Relaxed structures from a DFT study of these cases:
- rutile TiO2 with 2 Al for Ti and 2 Sb for Ti in 8 formula units; lowest arrangement found, stress-free
- anatase TiO2 with 2 Al for Ti and 2 Sb for Ti in 8 formula units; lowest arrangement found, stress-free
- α-PbO2-type TiO2 with 2 Al for Ti and 2 Sb for Ti in 8 formula units; lowest arrangement found, stress-free
- brookite TiO2 with 2 Al for Ti and 2 Sb for Ti in 8 formula units; lowest arrangement found, stress-free

They can include metastable forms, forms that only their symmetry keeps from distorting, and reference structures, such as a clean host or a free molecule. Many lattices were held, and may come from another functional. Learned potentials proposed many of the starting structures, and made any amorphous part.

A crystal, started in the rutile structure (AlTi2SbO8), relaxed in PBEsol with the lattice free:
{"group": "Cmmm", "cell": {"a": 6.479, "b": 6.489, "c": 5.917}, "sites": [["Al", "2c", 0, 0.5, 0.5], ["O", "4i", 0, 0.192, 0], ["O", "4j", 0, 0.1963, 0.5], ["O", "8o", 0.1948, 0.5, 0.259], ["Sb", "2b", 0, 0.5, 0], ["Ti", "4k", 0, 0, 0.2613]]}

A crystal, started in the rutile structure (AlTi2SbO8), relaxed in r2SCAN+rVV10 with the lattice free:
{"group": "Cmmm", "cell": {"a": 6.456, "b": 6.461, "c": 5.918}, "sites": [["Al", "2c", 0, 0.5, 0.5], ["O", "4i", 0, 0.1931, 0], ["O", "4j", 0, 0.1975, 0.5], ["O", "8o", 0.1943, 0.5, 0.2583], ["Sb", "2b", 0, 0.5, 0], ["Ti", "4k", 0, 0, 0.2614]]}

A crystal, started in the rutile structure (AlTi2SbO8), relaxed in LDA with the lattice free:
{"group": "Cmmm", "cell": {"a": 6.422, "b": 6.432, "c": 5.879}, "sites": [["Al", "2c", 0, 0.5, 0.5], ["O", "4i", 0, 0.1919, 0], ["O", "4j", 0, 0.1972, 0.5], ["O", "8o", 0.1951, 0.5, 0.259], ["Sb", "2b", 0, 0.5, 0], ["Ti", "4k", 0, 0, 0.2613]]}

A crystal, started in the columbite structure (AlTi2SbO8), loosely relaxed in PBEsol with the lattice free:
{"group": "P-1", "cell": {"a": 4.9, "b": 7.095, "c": 7.125, "alpha": 79.08, "beta": 89.71, "gamma": 89.99}, "sites": [["Al", "2i", 0.249, 0.6713, 0.1763], ["O", "2i", 0.0725, 0.1961, 0.9174], ["O", "2i", 0.0729, 0.9207, 0.6958], ["O", "2i", 0.0759, 0.6904, 0.419], ["O", "2i", 0.0969, 0.4266, 0.1879], ["O", "2i", 0.4166, 0.6925, 0.9294], ["O", "2i", 0.4204, 0.9188, 0.1909], ["O", "2i", 0.4224, 0.1911, 0.4214], ["O", "2i", 0.4282, 0.4158, 0.6925], ["Sb", "2i", 0.242, 0.6612, 0.677], ["Ti", "2i", 0.2563, 0.1659, 0.1403], ["Ti", "2i", 0.2573, 0.1638, 0.6621]]}

A crystal, started in the columbite structure (AlTi2SbO8), loosely relaxed in PBEsol with the lattice free:
{"group": "Pc", "cell": {"a": 7.1, "b": 4.905, "c": 7.138, "beta": 101.3}, "sites": [["Al", "2a", 0.4161, 0.4946, 0.0766], ["O", "2a", 0.0572, 0.1676, 0.1733], ["O", "2a", 0.1736, 0.3354, 0.5549], ["O", "2a", 0.326, 0.1732, 0.946], ["O", "2a", 0.4379, 0.341, 0.3247], ["O", "2a", 0.5563, 0.1855, 0.6677], ["O", "2a", 0.6719, 0.3301, 0.0589], ["O", "2a", 0.8306, 0.1728, 0.4404], ["O", "2a", 0.9449, 0.3259, 0.8255], ["Sb", "2a", 0.5759, 0.0045, 0.4149], ["Ti", "2a", 0.0866, 0.0123, 0.42], ["Ti", "2a", 0.9268, 0.4996, 0.0952]]}

A crystal, started in the columbite structure (AlTi2SbO8), loosely relaxed in PBEsol with the lattice free:
{"group": "C2", "cell": {"a": 9.057, "b": 10.965, "c": 4.897, "beta": 90.3}, "sites": [["Al", "2a", 0, 0.0764, 0], ["Al", "2b", 0, 0.4232, 0.5], ["O", "4c", 0.1106, 0.442, 0.1778], ["O", "4c", 0.112, 0.0523, 0.6785], ["O", "4c", 0.113, 0.9425, 0.1723], ["O", "4c", 0.1154, 0.5519, 0.6726], ["O", "4c", 0.1304, 0.191, 0.1537], ["O", "4c", 0.1317, 0.3094, 0.6671], ["O", "4c", 0.1348, 0.691, 0.1721], ["O", "4c", 0.1377, 0.8053, 0.6768], ["Sb", "4c", 0.2412, 0.1674, 0.4927], ["Ti", "2a", 0, 0.5871, 0], ["Ti", "2b", 0, 0.9137, 0.5], ["Ti", "4c", 0.239, 0.3458, 0.9942]]}

A crystal, started in the columbite structure (AlTi2SbO8), loosely relaxed in PBEsol with the lattice free:
{"group": "P2_1", "cell": {"a": 7.095, "b": 4.926, "c": 7.108, "beta": 101.32}, "sites": [["Al", "2a", 0.0778, 0.7391, 0.1617], ["O", "2a", 0.0552, 0.9164, 0.926], ["O", "2a", 0.0629, 0.575, 0.4196], ["O", "2a", 0.173, 0.0602, 0.3033], ["O", "2a", 0.1738, 0.3971, 0.8105], ["O", "2a", 0.3245, 0.5761, 0.1942], ["O", "2a", 0.3319, 0.913, 0.691], ["O", "2a", 0.4438, 0.4177, 0.5767], ["O", "2a", 0.4453, 0.076, 0.076], ["Sb", "2a", 0.0814, 0.7384, 0.681], ["Ti", "2a", 0.4107, 0.2549, 0.3359], ["Ti", "2a", 0.4322, 0.246, 0.8362]]}

A crystal, started in the columbite structure (AlTi2SbO8), loosely relaxed in PBEsol with the lattice free:
{"group": "P2", "cell": {"a": 4.522, "b": 5.475, "c": 4.918, "beta": 90.28}, "sites": [["Al", "1b", 0, 0.1591, 0.5], ["O", "2e", 0.2224, 0.1181, 0.1782], ["O", "2e", 0.2287, 0.8951, 0.6698], ["O", "2e", 0.2663, 0.3824, 0.6728], ["O", "2e", 0.2686, 0.6173, 0.1602], ["Sb", "1d", 0.5, 0.6553, 0.5], ["Ti", "1a", 0, 0.8378, 0], ["Ti", "1c", 0.5, 0.3024, 0]]}

A crystal, started in the columbite structure (AlTi2SbO8), relaxed in PBEsol with the lattice free:
{"group": "C2/c", "cell": {"a": 9.01, "b": 10.972, "c": 4.928, "beta": 90.18}, "sites": [["Al", "4e", 0, 0.1711, 0.25], ["O", "8f", 0.1131, 0.1897, 0.9264], ["O", "8f", 0.1164, 0.306, 0.4119], ["O", "8f", 0.1332, 0.0603, 0.4143], ["O", "8f", 0.1369, 0.4449, 0.9256], ["Sb", "4e", 0, 0.3297, 0.75], ["Ti", "8f", 0.2397, 0.0801, 0.7354]]}

A crystal, started in the columbite structure (AlTi2SbO8), loosely relaxed in r2SCAN+rVV10 with the lattice free:
{"group": "C2/c", "cell": {"a": 8.984, "b": 10.95, "c": 4.918, "beta": 90.27}, "sites": [["Al", "4e", 0, 0.1713, 0.25], ["O", "8f", 0.1129, 0.1905, 0.9269], ["O", "8f", 0.1161, 0.3059, 0.4132], ["O", "8f", 0.1325, 0.0605, 0.4133], ["O", "8f", 0.1364, 0.4446, 0.9249], ["Sb", "4e", 0, 0.3298, 0.75], ["Ti", "8f", 0.2393, 0.0807, 0.7357]]}

A crystal, started in the columbite structure (AlTi2SbO8), loosely relaxed in LDA with the lattice free:
{"group": "C2/c", "cell": {"a": 8.934, "b": 10.885, "c": 4.891, "beta": 90.17}, "sites": [["Al", "4e", 0, 0.1712, 0.25], ["O", "8f", 0.1132, 0.1899, 0.9265], ["O", "8f", 0.1165, 0.306, 0.4115], ["O", "8f", 0.1328, 0.0602, 0.4135], ["O", "8f", 0.1368, 0.4452, 0.9265], ["Sb", "4e", 0, 0.3299, 0.75], ["Ti", "8f", 0.2395, 0.08, 0.736]]}

A crystal, started in the brookite structure (AlTi2SbO8), loosely relaxed in PBEsol with the lattice free:
{"group": "P2_1", "cell": {"a": 5.151, "b": 5.461, "c": 9.143, "beta": 90.05}, "sites": [["Al", "2a", 0.3885, 0.1018, 0.6259], ["O", "2a", 0.0654, 0.6526, 0.9914], ["O", "2a", 0.0844, 0.1544, 0.5122], ["O", "2a", 0.2096, 0.8907, 0.7665], ["O", "2a", 0.2169, 0.3816, 0.734], ["O", "2a", 0.2855, 0.1142, 0.2266], ["O", "2a", 0.2967, 0.6049, 0.2676], ["O", "2a", 0.4342, 0.8456, 0.4896], ["O", "2a", 0.4351, 0.357, 0.0111], ["Sb", "2a", 0.1223, 0.8869, 0.3684], ["Ti", "2a", 0.1032, 0.4007, 0.1312], ["Ti", "2a", 0.3814, 0.6085, 0.8754]]}

A crystal, started in the brookite structure (AlTi2SbO8), loosely relaxed in PBEsol with the lattice free:
{"group": "P2_1", "cell": {"a": 5.438, "b": 5.2, "c": 9.102, "beta": 90.36}, "sites": [["Al", "2a", 0.0987, 0.6374, 0.622], ["O", "2a", 0.1051, 0.9575, 0.5148], ["O", "2a", 0.1083, 0.5365, 0.0232], ["O", "2a", 0.1457, 0.3366, 0.7382], ["O", "2a", 0.1514, 0.1839, 0.2415], ["O", "2a", 0.3443, 0.816, 0.74], ["O", "2a", 0.3514, 0.683, 0.2395], ["O", "2a", 0.3788, 0.4745, 0.5189], ["O", "2a", 0.3894, 0.0355, 0.021], ["Sb", "2a", 0.3773, 0.1316, 0.6201], ["Ti", "2a", 0.1133, 0.8616, 0.1207], ["Ti", "2a", 0.3804, 0.3442, 0.1235]]}

A crystal, started in the brookite structure (AlTi2SbO8), loosely relaxed in PBEsol with the lattice free:
{"group": "Pc", "cell": {"a": 9.176, "b": 5.455, "c": 5.148, "beta": 90.62}, "sites": [["Al", "2a", 0.6378, 0.1295, 0.8674], ["O", "2a", 0.0083, 0.1028, 0.3173], ["O", "2a", 0.232, 0.1291, 0.9603], ["O", "2a", 0.2673, 0.3684, 0.4638], ["O", "2a", 0.4959, 0.399, 0.8166], ["O", "2a", 0.5213, 0.0866, 0.1689], ["O", "2a", 0.7342, 0.1377, 0.5428], ["O", "2a", 0.7674, 0.3576, 0.0354], ["O", "2a", 0.9878, 0.3983, 0.6869], ["Sb", "2a", 0.3779, 0.341, 0.1331], ["Ti", "2a", 0.1123, 0.148, 0.6417], ["Ti", "2a", 0.8542, 0.3519, 0.3705]]}

A crystal, started in the brookite structure (AlTi2SbO8), loosely relaxed in PBEsol with the lattice free:
{"group": "Pc", "cell": {"a": 5.182, "b": 9.131, "c": 5.457, "beta": 90.98}, "sites": [["Al", "2a", 0.1284, 0.3792, 0.6038], ["O", "2a", 0.0342, 0.0215, 0.1127], ["O", "2a", 0.1854, 0.2413, 0.3554], ["O", "2a", 0.3189, 0.2635, 0.8494], ["O", "2a", 0.4569, 0.4792, 0.6044], ["O", "2a", 0.5391, 0.0228, 0.3891], ["O", "2a", 0.6849, 0.2407, 0.1562], ["O", "2a", 0.8338, 0.2603, 0.6484], ["O", "2a", 0.9698, 0.488, 0.8737], ["Sb", "2a", 0.6412, 0.3793, 0.8862], ["Ti", "2a", 0.346, 0.1282, 0.1295], ["Ti", "2a", 0.8568, 0.1175, 0.3961]]}

A crystal, started in the brookite structure (2 Al, 16 O, 2 Sb and 4 Ti atoms), loosely relaxed in PBEsol with the lattice free:
24
Lattice="-0.0019 -0.0124 5.1615 -0.0053 5.45 -0.0132 -9.1499 0.0089 0.0034" pbc="T T T"
O -7.078 2.124 0.235
O -6.694 4.88 0.175
Sb -3.338 2.079 0.682
Ti -1.101 4.878 0.771
O -4.672 3.538 0.913
O -9.055 0.869 0.955
O -0.091 3.544 1.622
O -4.448 0.786 1.711
Al -7.992 2.171 1.897
Ti -5.851 5.011 1.909
O -2.436 2.05 2.437
O -2.129 4.82 2.372
O -7.048 0.7 2.749
O -6.767 3.379 2.728
Ti -1.176 3.327 3.24
Al -3.377 0.49 3.263
O -4.688 4.595 3.439
O -9.049 1.955 3.487
O -4.489 1.805 4.204
O -0.1 4.659 4.213
Ti -8.089 0.657 4.438
Sb -5.811 3.291 4.441
O -2.461 0.542 4.918
O -2.088 3.32 4.959

A crystal, started in the brookite structure (AlTi2SbO8), relaxed in PBEsol with the lattice free:
{"group": "P-1", "cell": {"a": 5.165, "b": 5.446, "c": 9.125, "alpha": 89.95, "beta": 89.76, "gamma": 89.8}, "sites": [["Al", "2i", 0.1294, 0.9034, 0.1271], ["O", "2i", 0.0266, 0.3774, 0.765], ["O", "2i", 0.0388, 0.8868, 0.7323], ["O", "2i", 0.1674, 0.1488, 0.989], ["O", "2i", 0.184, 0.646, 0.5117], ["O", "2i", 0.3162, 0.1493, 0.4908], ["O", "2i", 0.3169, 0.6586, 0.0103], ["O", "2i", 0.4516, 0.8981, 0.2308], ["O", "2i", 0.4653, 0.3915, 0.2713], ["Sb", "2i", 0.3617, 0.3802, 0.8695], ["Ti", "2i", 0.1294, 0.3894, 0.3717], ["Ti", "2i", 0.3561, 0.8984, 0.6286]]}

A crystal, started in the brookite structure (AlTi2SbO8), loosely relaxed in r2SCAN+rVV10 with the lattice free:
{"group": "P-1", "cell": {"a": 5.151, "b": 5.433, "c": 9.097, "alpha": 89.96, "beta": 89.74, "gamma": 89.74}, "sites": [["Al", "2i", 0.1287, 0.9033, 0.1264], ["O", "2i", 0.0283, 0.3762, 0.7658], ["O", "2i", 0.038, 0.8866, 0.7335], ["O", "2i", 0.1698, 0.1479, 0.9893], ["O", "2i", 0.1833, 0.6475, 0.5112], ["O", "2i", 0.3155, 0.657, 0.0102], ["O", "2i", 0.3169, 0.151, 0.4913], ["O", "2i", 0.4509, 0.8968, 0.2301], ["O", "2i", 0.4663, 0.392, 0.2698], ["Sb", "2i", 0.3621, 0.3797, 0.8701], ["Ti", "2i", 0.1302, 0.3911, 0.3709], ["Ti", "2i", 0.3557, 0.8996, 0.6292]]}

A crystal, started in the brookite structure (AlTi2SbO8), loosely relaxed in LDA with the lattice free:
{"group": "P-1", "cell": {"a": 5.125, "b": 5.401, "c": 9.051, "alpha": 90.04, "beta": 90.28, "gamma": 90.27}, "sites": [["Al", "2i", 0.13, 0.5964, 0.3729], ["O", "2i", 0.0255, 0.1231, 0.7351], ["O", "2i", 0.0386, 0.6132, 0.7672], ["O", "2i", 0.1676, 0.351, 0.5108], ["O", "2i", 0.1849, 0.8544, 0.9883], ["O", "2i", 0.3158, 0.3504, 0.0092], ["O", "2i", 0.3167, 0.841, 0.4896], ["O", "2i", 0.4518, 0.6015, 0.269], ["O", "2i", 0.4656, 0.1084, 0.2289], ["Sb", "2i", 0.3609, 0.1196, 0.6307], ["Ti", "2i", 0.1298, 0.1109, 0.1286], ["Ti", "2i", 0.3562, 0.6022, 0.8715]]}
